Relaxed point defects in Ba3Y2WO9 (Immm)

Each is one defect in a periodic cell, named by the atoms that it adds and removes. Nearby atoms may have rearranged, and its site needn't be the most stable one. Unless it was free, the lattice is the bulk crystal's, which may come from another functional.

One O vacancy (Ba12O35W4Y8, charge +2), loosely relaxed in r2SCAN:
59
Lattice="-3.0163 -4.2731 9.0445 3.0163 4.2731 9.0445 -6.0325 8.5462 0" pbc="T T T"
Y -0.032 -0.023 3.041
Ba -3.031 2.179 2.999
O -0.094 2.342 2.989
Ba -2.997 6.506 2.963
O -5.869 6.202 3.147
O -4.625 4.153 4.324
O -1.4 4.274 4.335
O -1.649 -0.064 4.714
O -4.399 8.558 4.713
O -3.036 1.935 5.898
Ba -0.014 2.203 5.903
Y -2.993 4.289 5.989
W -3.006 8.571 6.038
W -3.029 0.04 6.066
Ba -6.025 6.354 6.074
O -3.077 6.607 6.084
O -4.381 0.047 7.438
O -1.635 0.102 7.447
O -4.541 4.244 7.425
O -1.659 8.494 7.433
O -4.388 8.755 7.444
O 1.477 3.849 7.47
O -1.496 3.939 7.489
O -7.575 4.443 7.459
Ba -2.955 -2.131 9.041
O -6.117 2.129 9.043
Ba -3.176 2.296 9.042
Y -6.044 4.322 9.042
Y 0.014 4.299 9.045
Ba -3.052 6.407 9.045
O -5.902 6.573 9.046
Y -0.005 8.546 9.042
Y -6.01 8.573 9.044
Ba -2.871 10.78 9.039
O 0.09 6.383 9.06
O -1.642 0.108 10.632
O 1.49 3.83 10.603
O -1.486 3.928 10.607
O -4.529 4.242 10.649
O -7.561 4.438 10.641
O -1.666 8.502 10.645
O -4.388 0.059 10.657
O -4.394 8.755 10.651
W -3.029 0.04 12.02
Ba -6.023 6.353 12.013
O -3.072 6.606 11.999
W -3.004 8.572 12.047
Y -2.991 4.287 12.096
O -3.034 1.935 12.199
Ba -0.012 2.2 12.183
O -1.64 -0.073 13.362
O -4.39 8.552 13.381
O -4.635 4.157 13.753
O -1.41 4.279 13.762
O -5.869 6.202 14.947
Y -0.031 -0.022 15.043
Ba -3.029 2.171 15.085
O -0.09 2.341 15.089
Ba -2.994 6.507 15.123

One Ba vacancy (Ba11O36W4Y8, charge -2), loosely relaxed in r2SCAN:
59
Lattice="-3.0163 -4.2731 9.0445 3.0163 4.2731 9.0445 -6.0325 8.5462 0" pbc="T T T"
Ba -2.985 2.108 2.918
Ba -3.004 6.464 2.942
O -0.07 2.372 2.977
Y 0.011 0.084 3.129
O -5.986 6.234 3.069
O -4.515 4.266 4.213
O -1.308 4.423 4.353
O -1.824 -0.056 4.544
O -4.47 8.422 4.821
W -3.036 -0.024 6.018
O -3.099 1.889 5.962
Y -2.949 4.192 5.982
O -3.009 6.544 6.021
W -3.026 8.513 6.025
Ba -6.041 6.28 6.062
O -4.727 4.193 7.2
O -1.634 -0.116 7.32
O -1.494 8.459 7.272
O 1.425 4.495 7.401
O -4.315 -0.008 7.527
O -7.71 4.308 7.565
O -4.179 8.552 7.553
O -1.804 4.349 7.745
Y -0.015 0.047 8.893
Ba -3.092 -2.237 8.996
Y -0.015 4.238 9.025
Y -6.031 4.288 9.023
Ba -3.014 6.351 9.045
O -6.185 2.118 9.12
Ba -3.018 2.173 9.06
O -5.891 6.471 9.074
Ba -3.038 10.786 9.09
O 0.032 6.441 9.207
O -0.02 2.093 9.35
O -4.3 4.236 10.419
O -1.764 -0.045 10.503
O 1.733 4.244 10.501
O -1.77 8.519 10.573
O -4.459 0.095 10.71
O -7.348 4.37 10.849
O -4.452 8.556 10.778
O -1.278 4.372 10.892
Ba -6.016 6.416 11.929
W -3.006 0.004 12.007
O -2.93 1.975 12.018
Ba 0.01 2.188 11.993
W -3.013 8.562 12.048
Y -3 4.264 12.11
O -3.073 6.613 12.167
O -1.495 0.028 13.185
O -4.294 8.6 13.51
O -4.753 4.168 13.599
O -1.584 4.223 13.912
Y -0.098 -0.079 15.012
O -0.068 2.304 14.984
O -5.899 6.155 14.981
Ba -3.024 2.073 15.109
Ba -3.033 6.43 15.116
Y -3.018 4.271 18.049

One Y vacancy (Ba12O36W4Y7, charge -3), loosely relaxed in r2SCAN:
59
Lattice="-3.0163 -4.2731 9.0445 3.0163 4.2731 9.0445 -6.0325 8.5462 0" pbc="T T T"
Y -3.013 4.273 0.003
Ba -2.996 2.091 2.987
Ba -3.034 6.463 2.991
Y -0.002 0.001 3.099
O 0.203 2.323 3.139
O -6.233 6.225 3.146
O -1.454 4.122 4.372
O -4.576 4.42 4.367
O -1.659 0.195 4.698
O -4.376 8.36 4.697
W -3.057 -0.028 6.007
O -3.308 1.925 5.982
Y -3.018 4.275 6.016
O -2.721 6.625 5.975
W -2.979 8.578 6.007
Ba 0.016 1.992 6.413
Ba -6.043 6.558 6.414
O -4.447 -0.257 7.38
O -1.806 0.126 7.375
O -7.555 3.991 7.432
O -1.496 3.957 7.446
O -4.537 4.596 7.446
O 1.52 4.569 7.428
O -4.225 8.417 7.377
O -1.586 8.802 7.382
Ba -2.895 -2.096 9.049
O -5.531 2.071 9.04
Ba -2.854 2.079 9.046
O 0.335 2.17 9.044
Y -6.037 4.218 9.047
Y 0.008 4.328 9.047
O -6.376 6.377 9.05
Ba -3.196 6.466 9.049
Ba -3.167 10.653 9.045
O -0.517 6.476 9.054
O -1.498 3.951 10.646
O -4.538 4.589 10.649
O -4.449 -0.251 10.716
O -1.808 0.131 10.719
O -7.557 3.984 10.661
O 1.518 4.562 10.667
O -4.228 8.421 10.718
O -1.589 8.808 10.71
Ba 0.018 1.99 11.678
Ba -6.041 6.555 11.683
W -3.057 -0.028 12.088
O -3.309 1.925 12.122
Y -3.018 4.275 12.078
O -2.722 6.624 12.11
W -2.979 8.578 12.087
O -1.658 0.19 13.396
O -4.375 8.354 13.397
O -1.457 4.13 13.724
O -4.578 4.427 13.725
O 0.202 2.324 14.946
Y -0.001 0.002 14.995
O -6.234 6.226 14.956
Ba -2.995 2.089 15.106
Ba -3.033 6.462 15.104

One W vacancy (Ba12O36W3Y8, charge -6), relaxed in r2SCAN:
59
Lattice="-3.0163 -4.2731 9.0445 3.0163 4.2731 9.0445 -6.0325 8.5462 0" pbc="T T T"
Y -2.985 4.246 0.08
Ba -3.004 2.135 2.933
Y -0.069 -0.066 2.996
O -6.331 6.204 3.05
O 0.325 2.369 3.064
Ba -3.034 6.698 3.328
O -1.4 3.995 4.301
O -4.659 4.422 4.345
O -4.661 8.421 4.522
O -1.686 0.351 4.662
O -2.508 -1.837 5.93
O -3.523 1.839 5.923
O -2.795 6.182 5.921
W -3.016 0.001 6.046
Y -3.002 4.091 5.997
Ba 0.298 1.875 6.058
Ba -5.669 6.526 6.112
O -4.323 -0.316 7.433
O -1.709 0.323 7.432
O -1.474 3.702 7.445
O 1.478 4.844 7.446
O -7.598 4.087 7.507
O -4.464 4.455 7.508
O -4.637 8.441 7.605
O -1.392 8.658 7.605
Ba -3.073 6.598 8.683
Ba -2.958 10.495 8.682
O -5.672 2.09 9.004
Y -6.032 4.274 9.05
Y 0.001 4.274 8.987
O -6.391 6.458 8.989
Ba -2.965 -2.242 9.09
Y -0.03 0.029 9.124
Ba -3.066 2.244 9.092
O -0.529 6.409 9.25
O 0.529 2.139 9.254
O -1.435 3.795 10.617
O -7.586 4.083 10.596
O -4.475 4.476 10.594
O 1.438 4.755 10.615
O -4.315 -0.273 10.658
O -1.714 0.271 10.659
O -4.377 8.297 10.716
O -1.655 8.794 10.716
Ba -0.011 2.14 11.978
Y -2.947 4.342 12.04
W -3.016 0.001 12.085
O -3.341 1.906 12.102
O -2.716 6.618 12.099
W -3.016 8.547 12.056
Ba -6.013 6.122 12.372
O -1.617 0.284 13.347
O -4.388 8.403 13.39
O -4.387 4.398 13.567
O -1.33 3.921 13.708
Y -0.012 0.184 15.041
O -6.254 6.639 14.961
Ba -3.313 2.4 15.105
Ba -3.378 6.295 15.156

One W vacancy (Ba12O36W3Y8, charge -5, atomic moments summing to 1 μB), loosely relaxed in r2SCAN:
59
Lattice="-3.0163 -4.2731 9.0445 3.0163 4.2731 9.0445 -6.0325 8.5462 0" pbc="T T T"
Y -2.972 4.238 0.066
Y -0.073 -0.045 3.015
Ba -3.021 2.14 2.954
O 0.318 2.365 3.08
O -6.291 6.216 3.057
Ba -3.039 6.653 3.277
O -1.397 3.994 4.315
O -4.659 4.382 4.339
O -4.617 8.428 4.522
O -1.669 0.342 4.678
O -2.519 -1.838 5.937
O -3.513 1.841 5.933
O -2.802 6.19 5.889
Y -3.004 4.094 5.991
W -3.015 0.001 6.062
Ba 0.278 1.941 6.057
Ba -5.693 6.507 6.122
O -4.322 -0.331 7.443
O -1.71 0.337 7.442
O -1.474 3.738 7.449
O -7.589 4.088 7.501
O -4.466 4.461 7.509
O 1.482 4.803 7.454
O -4.648 8.492 7.564
O -1.382 8.607 7.56
Ba -3.079 6.617 8.64
Ba -2.943 10.482 8.638
O -5.722 2.085 8.976
Y 0 4.274 8.999
O -6.338 6.465 8.969
Ba -2.942 -2.253 9.081
Y -0.044 0.039 9.111
Ba -3.087 2.256 9.081
Y -6.032 4.275 9.061
O 0.525 2.146 9.287
O -0.522 6.404 9.278
O -1.46 3.811 10.632
O -7.583 4.159 10.622
O -4.491 4.39 10.633
O 1.457 4.742 10.632
O -4.32 -0.248 10.67
O -1.711 0.249 10.671
O -4.373 8.31 10.698
O -1.656 8.781 10.7
Ba 0.003 2.135 12
W -3.016 8.547 12.041
W -3.016 0.001 12.093
O -3.334 1.91 12.124
Y -2.944 4.317 12.062
O -2.759 6.603 12.106
Ba -6.012 6.167 12.323
O -1.621 0.282 13.362
O -4.391 8.44 13.38
O -4.43 4.39 13.575
O -1.349 3.93 13.724
O -6.244 6.631 14.931
Y -0.008 0.18 15.035
Ba -3.292 2.328 15.107
Ba -3.353 6.32 15.17

One interstitial O atom (Ba12O37W4Y8, charge -2), loosely relaxed in r2SCAN:
61
Lattice="-3.0163 -4.2731 9.0445 3.0163 4.2731 9.0445 -6.0325 8.5462 0" pbc="T T T"
Ba -3.099 2.156 3.007
O -6.084 6.208 2.97
Ba -3.118 6.381 2.985
Y -0.055 -0.007 3.116
O -0.077 2.33 3.155
O -4.643 4.241 4.335
O -1.424 4.375 4.335
O -1.709 -0.08 4.685
O -4.446 8.524 4.696
O -3 1.942 5.937
Y -3.083 4.261 5.911
O -3.086 6.593 6.023
W -3.047 0.007 6.11
Ba -6.035 6.343 6.145
W -3.054 8.537 6.091
Ba -0.036 2.144 6.2
O -1.682 -0.033 7.397
O 1.444 4.091 7.352
O -4.581 4.245 7.422
O -1.572 4.209 7.444
O -1.686 8.507 7.398
O -4.449 8.644 7.357
O -4.37 0.081 7.481
O -7.706 4.428 7.575
O 0.032 6.44 8.806
O -6.202 2.106 8.909
Y -0.003 4.265 9.034
Ba -2.985 6.177 9.018
O -5.974 6.475 9.035
Ba -2.973 10.908 9.014
Ba -2.995 -2.175 9.061
O -0.16 2.075 9.111
Ba -2.983 2.177 9.064
Y -6.055 4.28 9.063
Y -0.08 8.544 9.131
Y -5.746 8.551 9.397
O -3.548 8.555 9.977
O -1.785 -0.102 10.613
O -4.507 4.153 10.614
O 1.54 4.341 10.594
O -4.427 0.017 10.677
O -7.548 4.302 10.708
O -1.505 4.414 10.687
O -1.368 8.48 10.928
O -5.183 8.56 11.613
W -3.187 8.548 11.936
W -3.025 -0.008 12.041
O -2.97 1.95 12.062
Ba -0.089 2.353 12.088
Ba -6.108 6.198 12.107
O -3.182 6.61 12.066
Y -3.065 4.268 12.155
O -1.67 0.02 13.381
O -4.712 4.208 13.715
O -4.099 8.599 13.746
O -1.486 4.321 13.803
Y -6.009 8.55 14.95
O -0.145 2.333 15.037
O -5.986 6.212 14.967
Ba -3.017 6.52 15.113
Ba -3.046 2.047 15.16

One interstitial O atom (Ba12O37W4Y8, charge -1, atomic moments summing to 0.9 μB), loosely relaxed in r2SCAN:
61
Lattice="-3.0163 -4.2731 9.0445 3.0163 4.2731 9.0445 -6.0325 8.5462 0" pbc="T T T"
Ba -3.061 2.129 2.998
O -6.073 6.203 2.981
Ba -3.089 6.414 2.966
Y -0.045 -0.009 3.122
O -0.075 2.332 3.164
O -4.647 4.252 4.314
O -1.38 4.384 4.363
O -1.703 -0.087 4.692
O -4.439 8.527 4.701
O -2.982 1.942 5.925
Y -3.067 4.258 5.923
O -3.103 6.593 6.037
W -3.039 0.009 6.111
W -3.059 8.538 6.092
Ba -0.036 2.165 6.165
Ba -6.041 6.355 6.15
O 1.423 4.096 7.346
O -1.655 -0.015 7.414
O -4.594 4.212 7.4
O -1.711 8.513 7.431
O -4.462 8.653 7.369
O -4.356 0.103 7.491
O -1.597 4.23 7.471
O -7.706 4.389 7.578
O 0.05 6.439 8.803
O -6.207 2.099 8.948
Y -0.01 4.273 9.037
Ba -3.006 6.159 9.023
O -5.965 6.455 8.987
Ba -2.987 10.913 9.011
Ba -3.023 -2.197 9.062
O -0.176 2.094 9.13
Ba -3.004 2.192 9.059
Y -6.057 4.269 9.063
Y -0.058 8.538 9.121
Y -5.894 8.547 9.245
O -3.635 8.551 10.069
O -1.789 -0.12 10.583
O -4.505 4.169 10.623
O 1.541 4.333 10.601
O -4.438 0.014 10.702
O -7.537 4.322 10.718
O -1.488 4.439 10.712
O -1.423 8.462 10.88
O -5.084 8.565 11.494
W -3.018 -0.008 12.036
O -2.959 1.948 12.048
W -3.112 8.541 12.006
Ba -0.09 2.36 12.067
Ba -6.105 6.2 12.098
O -3.178 6.611 12.101
Y -3.059 4.277 12.162
O -1.603 0.02 13.326
O -4.703 4.192 13.738
O -4.145 8.604 13.709
O -1.472 4.306 13.818
O -5.986 6.208 14.969
Y -6.025 8.55 14.973
O -0.126 2.336 15.068
Ba -3.047 2.059 15.162
Ba -3.033 6.496 15.15

One interstitial Ba atom (Ba13O36W4Y8, charge +2), loosely relaxed in r2SCAN:
61
Lattice="-3.0163 -4.2731 9.0445 3.0163 4.2731 9.0445 -6.0325 8.5462 0" pbc="T T T"
Ba -2.947 2.135 2.914
O -0.002 2.415 2.905
Ba -2.992 6.482 2.954
O -6.003 6.181 3.067
Y -6.017 8.494 3.147
O -4.625 4.26 4.294
O -1.239 4.315 4.553
O -1.587 -0.046 4.658
O -4.452 8.638 4.751
O -2.976 2.047 5.811
W -3.013 0.109 5.903
Y -3.02 4.358 5.935
O -3.091 6.637 5.866
W -3.033 8.54 6.004
Ba -0.009 2.203 6.116
Ba -6.113 6.384 6.144
O -4.505 0.218 7.138
O -1.629 0.264 7.294
O -7.438 4.051 7.325
O 1.494 4.036 7.377
O -4.476 4.459 7.481
O -1.556 4.515 7.508
O -4.397 8.499 7.464
O -1.716 8.462 7.48
Ba -2.937 -3.489 9.043
Ba -3.154 -0.648 9.045
O -5.782 2.086 9.035
O -0.117 2.139 9.038
Ba -2.951 2.64 9.043
Y -5.966 4.249 9.043
Y -0.004 4.34 9.043
Ba -3.061 6.346 9.045
O -6.597 6.466 9.048
O 0.573 6.539 9.048
Y -6.008 8.563 9.043
Y -0.171 8.586 9.043
Ba -3.154 10.396 9.04
O -4.479 4.448 10.608
O -1.557 4.508 10.578
O -4.395 8.506 10.619
O -1.713 8.471 10.609
O 1.495 4.029 10.708
O -1.63 0.271 10.791
O -7.441 4.043 10.758
O -4.504 0.226 10.946
Ba -6.113 6.384 11.941
Ba -0.009 2.204 11.971
W -3.033 8.54 12.082
W -3.012 0.109 12.183
Y -3.019 4.356 12.151
O -3.089 6.636 12.21
O -2.973 2.045 12.288
O -4.456 8.628 13.331
O -1.588 -0.057 13.427
O -1.237 4.322 13.531
O -4.622 4.266 13.795
Y -6.017 8.496 14.939
O -6.001 6.181 15.031
Ba -2.993 6.482 15.133
Ba -2.949 2.136 15.176
O -0.001 2.414 15.17

One interstitial Y atom (Ba12O36W4Y9, charge +3), loosely relaxed in r2SCAN:
61
Lattice="-3.0163 -4.2731 9.0445 3.0163 4.2731 9.0445 -6.0325 8.5462 0" pbc="T T T"
Ba -2.953 2.096 2.938
Ba -2.947 6.387 3.003
O 0.158 2.374 3.067
O -6.311 6.162 3.066
Y -5.996 8.427 3.129
O -4.623 4.443 4.309
O -1.274 4.218 4.489
O -1.571 0.117 4.663
O -4.394 8.369 4.683
W -3.015 0.028 5.941
O -3.091 1.988 5.899
O -2.773 6.627 5.923
Y -2.98 4.291 5.971
W -3.022 8.505 6.007
Ba -0.053 2.125 6.094
Ba -6.065 6.325 6.051
O -4.519 0.018 7.175
O -1.727 0.173 7.425
O -1.406 4.198 7.434
O -4.439 4.713 7.45
O -4.426 8.296 7.422
O -7.447 3.799 7.454
O -1.731 8.71 7.454
O 1.821 4.478 7.622
Ba -3.399 -1.185 9.042
O 0.147 2.002 9.049
Ba -2.74 2.336 9.044
Y -5.716 4.164 9.044
Y 0.103 4.308 9.042
Y -8.527 4.712 9.041
O -6.904 6.26 9.039
Ba -2.831 6.332 9.042
O -0.027 6.561 9.036
Y -6.105 8.376 9.043
Y -0.189 8.703 9.041
Ba -3.305 10.28 9.043
O -5.352 2.079 9.056
O 1.821 4.492 10.463
O -7.447 3.806 10.634
O -4.435 4.721 10.632
O -1.731 8.704 10.628
O -1.727 0.167 10.661
O -1.401 4.204 10.656
O -4.426 8.293 10.666
O -4.519 0.008 10.918
Ba -0.053 2.121 11.995
Ba -6.064 6.326 12.033
W -3.013 0.029 12.147
Y -2.981 4.292 12.113
W -3.021 8.505 12.078
O -3.091 1.989 12.176
O -2.773 6.627 12.171
O -1.566 0.124 13.422
O -4.39 8.375 13.406
O -1.281 4.208 13.604
O -4.626 4.438 13.774
O 0.156 2.374 15.034
O -6.311 6.162 15.011
Y -5.996 8.426 14.956
Ba -2.949 2.096 15.145
Ba -2.947 6.389 15.08

One interstitial W atom (Ba12O36W5Y8, charge +6), loosely relaxed in r2SCAN:
61
Lattice="-3.0163 -4.2731 9.0445 3.0163 4.2731 9.0445 -6.0325 8.5462 0" pbc="T T T"
O -0.896 0.402 1.22
Ba -3.054 2.154 3.015
Ba -2.931 6.343 3.049
O 0.129 2.356 3.136
O -6.318 6.183 3.053
Y -6.039 8.47 3.177
O -4.627 4.411 4.296
O -1.308 4.27 4.503
O -1.607 0.103 4.594
O -4.369 8.412 4.569
W -3.059 0 5.937
Ba -6.031 6.401 5.941
O -2.865 6.626 5.906
O -3.062 1.966 5.951
Ba -0.117 2.082 6.031
Y -2.99 4.277 6.008
W -3.043 8.51 5.997
O -4.55 -0.013 7.123
O -1.721 0.071 7.414
O -4.55 4.734 7.409
O -4.485 8.302 7.377
O -1.764 8.657 7.446
O -1.367 4.23 7.451
O -7.625 3.604 7.713
Ba -3.498 -1.218 9.042
Y -0.114 -0.083 9.044
O -5.3 2.01 9.035
O 0.153 2.016 9.047
Ba -2.682 2.253 9.046
Y -5.629 4.042 9.042
Y 0.079 4.34 9.043
W -8.473 4.569 9.046
Ba -2.855 6.337 9.045
O -0.035 6.541 9.038
Y -0.233 8.679 9.044
Ba -3.335 10.137 9.039
O -7.296 5.959 9.054
O -7.636 3.582 10.362
O -1.368 4.235 10.635
O -1.762 8.659 10.642
O -1.721 0.07 10.674
O -4.561 4.721 10.687
O -4.482 8.301 10.705
O -4.549 -0.013 10.961
O -3.062 1.968 12.131
Ba -0.117 2.082 12.057
Y -2.99 4.278 12.08
Ba -6.03 6.403 12.146
W -3.043 8.51 12.089
W -3.059 0 12.15
O -2.864 6.626 12.178
O -1.61 0.108 13.494
O -4.373 8.411 13.512
O -1.304 4.263 13.581
O -4.623 4.412 13.794
Y -6.038 8.473 14.911
O 0.13 2.353 14.96
O -6.315 6.183 15.034
Ba -2.935 6.342 15.037
Ba -3.055 2.155 15.073
O -0.901 0.377 16.872

One interstitial W atom (Ba12O36W5Y8, charge +5, atomic moments summing to 0.9 μB), relaxed in r2SCAN:
61
Lattice="-3.0163 -4.2731 9.0445 3.0163 4.2731 9.0445 -6.0325 8.5462 0" pbc="T T T"
O -0.983 0.304 1.241
Ba -3.035 2.14 2.996
O -6.312 6.175 3.048
Ba -2.964 6.355 3.016
O 0.113 2.355 3.12
Y -6.033 8.46 3.158
O -4.635 4.417 4.307
O -1.315 4.259 4.492
O -1.618 0.097 4.601
O -4.387 8.405 4.603
W -3.06 0.004 5.939
O -3.084 1.97 5.942
O -2.837 6.622 5.898
Ba -0.117 2.074 6.044
Y -2.992 4.276 5.995
Ba -6.055 6.363 5.98
W -3.042 8.5 6.001
O -4.541 -0.005 7.151
O -1.715 0.088 7.404
O -1.372 4.204 7.436
O -4.503 4.741 7.426
O -4.466 8.291 7.391
O -1.746 8.653 7.442
O -7.574 3.778 7.617
Ba -3.435 -1.241 9.044
Y -0.106 -0.125 9.044
O -5.367 2.049 9.041
O 0.155 1.982 9.046
Ba -2.731 2.256 9.045
Y -5.673 4.115 9.043
Y 0.071 4.308 9.044
W -8.543 4.595 9.044
O -7.194 5.968 9.046
Ba -2.84 6.33 9.044
O -0.04 6.522 9.039
Y -0.197 8.666 9.043
Ba -3.285 10.176 9.043
O -7.579 3.771 10.466
O -1.745 8.652 10.645
O -1.714 0.086 10.684
O -1.372 4.208 10.653
O -4.506 4.737 10.664
O -4.465 8.289 10.694
O -4.542 -0.006 10.935
Ba -0.117 2.074 12.043
W -3.06 0.004 12.149
O -3.083 1.971 12.141
Y -2.992 4.276 12.092
Ba -6.055 6.364 12.108
W -3.042 8.5 12.085
O -2.837 6.622 12.189
O -1.619 0.1 13.486
O -4.389 8.405 13.481
O -1.314 4.255 13.595
O -4.633 4.417 13.781
Y -6.032 8.461 14.929
O 0.113 2.354 14.97
O -6.311 6.176 15.036
Ba -3.036 2.141 15.091
Ba -2.966 6.355 15.071
O -0.983 0.292 16.847

O in place of one Ba atom (Ba11O37W4Y8, charge -2), loosely relaxed in r2SCAN:
60
Lattice="-3.0163 -4.2731 9.0445 3.0163 4.2731 9.0445 -6.0325 8.5462 0" pbc="T T T"
Ba -2.985 2.028 2.884
Ba -2.998 6.462 2.946
O -0.01 2.371 2.969
Y 0.019 0.074 3.141
O -5.977 6.202 3.057
O -4.541 4.248 4.278
O -1.333 4.398 4.291
O -1.719 -0.11 4.609
O -4.38 8.53 4.722
O -3.188 1.839 5.816
Y -2.944 4.154 5.924
O -3.102 6.556 5.913
W -3.008 -0.035 6.006
W -3.013 8.489 6.032
Ba -6.026 6.274 6.078
O -1.532 8.371 7.337
O -4.384 -0.041 7.43
O -1.689 -0.034 7.382
O -1.462 3.388 7.437
O -4.525 4.15 7.359
O -7.556 4.294 7.426
O 1.574 4.497 7.485
O -1.56 4.88 7.516
O -4.22 8.512 7.511
Y -0.036 0.074 8.907
Ba -3.059 -2.248 9.017
Y 0.054 4.19 9.021
Y -6.035 4.283 9.019
O -5.871 6.485 9.013
Y -0.01 8.488 8.997
O -6.083 2.086 9.101
Ba -3.155 2.156 9.136
Ba -3.083 6.384 9.114
Ba -3.017 10.774 9.104
O 0.161 6.409 9.282
O 0.364 2.062 9.415
O -1.696 0.011 10.528
O -4.449 4.262 10.567
O 1.635 4.3 10.617
O -1.709 8.493 10.612
O -4.391 0.08 10.654
O -7.45 4.348 10.737
O -1.444 4.282 10.657
O -4.393 8.441 10.759
Ba -6.027 6.353 11.944
W -2.991 -0.006 12.004
O -2.955 1.97 12.021
Ba 0.017 2.179 11.997
Y -2.988 4.255 12.115
W -3.004 8.531 12.053
O -2.995 6.571 12.182
O -1.504 0.042 13.221
O -4.312 8.578 13.468
O -4.651 4.16 13.677
O -1.47 4.123 13.767
Ba -2.908 2.086 15.026
O -0.006 2.284 15.008
O -5.845 6.15 15.024
Y -6.094 8.434 15.005
Ba -3.007 6.412 15.134

O in place of one Ba atom (Ba11O37W4Y8, charge -4), loosely relaxed in r2SCAN:
60
Lattice="-3.0163 -4.2731 9.0445 3.0163 4.2731 9.0445 -6.0325 8.5462 0" pbc="T T T"
Ba -2.998 2.001 2.79
O 0.02 2.386 2.895
Ba -3.023 6.426 3.027
Y -0.014 0.069 3.086
O -5.918 6.227 3.112
O -4.386 4.274 4.309
O -1.256 4.328 4.386
O -1.829 -0.127 4.49
O -4.428 8.672 4.704
O -3.172 1.776 5.826
O -3.131 6.665 5.869
W -3.069 -0.104 5.955
W -3.054 8.569 5.992
Y -2.743 3.967 6.12
Ba -5.95 6.288 6.097
O -1.715 -0.421 7.18
O -4.53 4.178 7.33
O -1.563 8.478 7.332
O 1.522 4.403 7.445
O -4.263 8.633 7.449
O -4.364 -0.061 7.466
O -7.618 4.409 7.483
O -1.622 5.001 7.534
O -1.229 2.261 7.929
Y -0.201 0.419 8.683
Y -0.091 4.009 8.887
Ba -3.147 -2.255 8.975
O -6.077 2.151 9.034
Y -6.031 4.399 8.999
Ba -3.078 6.478 9.002
O -5.939 6.631 8.965
Y -0.023 8.511 9.011
Ba -2.907 10.851 9.032
Ba -3.292 2.203 9.24
O 0.09 6.417 9.19
O 0.766 2.02 9.639
O -1.788 0.159 10.467
O -4.432 4.439 10.528
O 1.648 4.437 10.547
O -1.667 8.557 10.623
O -4.485 0.078 10.73
O -1.38 4.155 10.729
O -7.42 4.314 10.734
O -4.322 8.354 10.947
Ba -6.02 6.4 11.853
W -2.996 0.008 12.004
Ba 0.015 2.156 12.009
O -3.063 1.981 12.087
Y -2.998 4.286 12.114
W -2.913 8.537 12.129
O -2.827 6.569 12.257
O -1.443 -0.001 13.122
O -4.71 4.23 13.619
O -4.164 8.576 13.601
O -1.615 4.147 13.824
O -0.209 2.216 14.846
Y -0.07 -0.063 14.98
O -5.806 6.232 14.985
Ba -3.031 2.1 15.131
Ba -2.977 6.435 15.122

O in place of one Ba atom (Ba11O37W4Y8, charge -3, atomic moments summing to 0.9 μB), loosely relaxed in r2SCAN:
60
Lattice="-3.0163 -4.2731 9.0445 3.0163 4.2731 9.0445 -6.0325 8.5462 0" pbc="T T T"
Ba -3.013 2.02 2.839
O -0.005 2.397 2.878
Ba -3.016 6.468 2.969
Y -0.01 0.095 3.107
O -5.983 6.237 3.113
O -4.486 4.23 4.251
O -1.31 4.35 4.316
O -1.803 -0.041 4.549
O -4.413 8.644 4.721
O -3.103 6.605 5.809
W -3.033 -0.054 6.012
Y -2.884 4.156 5.982
W -3.04 8.537 6.004
O -3.072 1.859 6.073
Ba -6.002 6.286 6.063
O -1.686 -0.394 7.263
O -4.589 4.255 7.29
O -1.546 8.393 7.312
O 1.524 4.51 7.446
O -4.367 -0.101 7.471
O -7.627 4.436 7.473
O -1.65 4.848 7.519
O -4.222 8.507 7.484
O -0.872 2.131 8.057
Y -0.071 0.186 8.831
O -6.094 2.131 8.921
Y -0.045 4.122 8.92
Ba -3.12 -2.24 8.998
Y -6.04 4.349 8.993
Ba -3.03 6.408 9.023
Y -0.024 8.512 9.002
Ba -2.918 10.853 9.037
Ba -3.213 2.186 9.123
O -5.907 6.537 9.09
O 0.046 6.418 9.25
O 0.662 2.065 9.587
O -1.759 0.131 10.478
O -4.435 4.25 10.519
O 1.64 4.412 10.561
O -1.718 8.606 10.582
O -4.452 0.147 10.677
O -1.392 4.187 10.718
O -7.426 4.274 10.74
O -4.403 8.452 10.832
Ba -6.011 6.378 11.886
W -2.996 0.02 11.992
Ba -0.013 2.198 12.04
O -2.985 1.987 12.123
Y -2.999 4.28 12.114
O -2.954 6.588 12.119
W -2.99 8.556 12.056
O -1.47 -0.015 13.147
O -4.255 8.548 13.522
O -4.699 4.255 13.631
O -1.539 4.323 13.82
O -0.175 2.278 14.833
Y -0.082 -0.06 14.987
Ba -3.027 2.098 15.116
O -5.839 6.197 15.076
Ba -2.992 6.447 15.107

O in place of one Y atom (Ba12O37W4Y7, charge +1), loosely relaxed in r2SCAN:
60
Lattice="-3.0163 -4.2731 9.0445 3.0163 4.2731 9.0445 -6.0325 8.5462 0" pbc="T T T"
O -6.049 8.144 2.479
O -0.062 2.447 2.884
Ba -3.063 6.43 2.949
O -5.991 6.762 2.892
Ba -2.775 1.921 2.987
O -4.763 4.439 4.311
O -1.392 4.272 4.358
O -1.716 0.023 4.748
O -4.311 8.631 4.738
Ba -6.061 6.491 5.845
Ba 0.014 2.072 5.896
Y -3.036 4.251 5.942
O -3.07 6.57 5.923
W -3.047 -0.012 6.03
W -2.997 8.49 6.027
O -3.009 1.981 6.081
O -1.674 -0.063 7.443
O 1.529 4.204 7.421
O -7.503 4.446 7.376
O -4.393 8.493 7.436
O -4.41 0.037 7.49
O -4.477 4.324 7.528
O -1.537 4.466 7.468
O -1.679 8.35 7.534
Ba -3.06 6.279 8.935
Ba -3.04 10.609 8.902
Ba -3.001 -2.19 8.962
O -6.268 2.089 8.998
Ba -3.009 2.13 9.003
Y -6.028 4.266 8.975
Y -0.028 4.26 8.958
Y -6.052 8.516 9.009
O -0.015 2.099 9.129
Y 0.002 8.489 9.075
O -6.172 6.411 9.396
O 0.338 6.384 9.361
O -1.677 0.151 10.649
O -4.396 0.284 10.695
O -7.873 4.149 10.674
O 1.837 4.055 10.692
O -1.414 4.324 10.725
O -1.687 8.498 10.746
O -4.321 8.599 10.658
O -4.683 4.148 10.765
W -3.023 0.024 12.004
Ba -0.013 2.143 11.956
Ba -6.319 6.212 12.023
W -3.06 8.294 12.025
Y -3.029 4.18 12.124
O -3.176 6.519 12.205
O -2.911 1.992 12.286
O -4.372 8.855 13.274
O -1.609 -0.108 13.363
O -1.453 4.409 13.811
O -4.546 4.227 13.865
O -0.13 2.345 15.005
Y -6.021 8.527 14.983
Ba -3.006 2.047 15.077
O -5.885 6.191 15.126
Ba -3.019 6.331 15.255
